Relaxed surfaces of SiZrSb (P4/nmm)

Miller indices refer to the conventional cell with roughly a = 3.8 Å, c = 8.6 Å. A slab's termination, or an adsorbate's site, needn't be the most stable one. Unless it was free, the lattice is the bulk crystal's, which may come from another functional.

A (001) slab (2 Sb, 2 Si and 2 Zr atoms), relaxed in RPBE:
6
Lattice="3.7803 0 0 0 3.7803 0 0 0 21.8507" pbc="T T F"
Sb 2.835 2.835 7.618
Zr 0.945 0.945 8.803
Si 2.835 0.945 10.925
Si 0.945 2.835 10.925
Zr 2.835 2.835 13.048
Sb 0.945 0.945 14.233

A (001) slab with H added as an adsorbate (1 H, 4 Sb, 4 Si and 4 Zr atoms), relaxed in RPBE with the first 8 atoms held:
13
Lattice="3.7803 3.7803 0 -3.7803 3.7803 0 0 0 21.8507" pbc="T T F"
Sb -0.945 2.835 6.368
Sb 2.835 2.835 6.368
Zr 0.945 0.945 7.553
Zr 0.945 4.725 7.553
Si -0.945 0.945 9.675
Si -2.835 2.835 9.675
Si 0.945 2.835 9.675
Si -0.945 4.725 9.675
Zr -0.946 2.834 11.811
Zr 2.837 2.837 11.811
Sb 0.947 0.947 13.044
Sb 0.945 4.725 12.968
H 0.964 0.964 14.761

A (001) slab with H added as an adsorbate (1 H, 4 Sb, 4 Si and 4 Zr atoms), relaxed in RPBE with the first 8 atoms held:
13
Lattice="3.7803 3.7803 0 -3.7803 3.7803 0 0 0 21.8507" pbc="T T F"
Sb -0.945 2.835 6.368
Sb 2.835 2.835 6.368
Zr 0.945 0.945 7.553
Zr 0.945 4.725 7.553
Si -0.945 0.945 9.675
Si -2.835 2.835 9.675
Si 0.945 2.835 9.675
Si -0.945 4.725 9.675
Zr -0.945 2.788 11.814
Zr 2.835 2.882 11.814
H -0.945 0.945 12.801
Sb -2.669 4.725 13.298
Sb 0.779 4.725 13.298
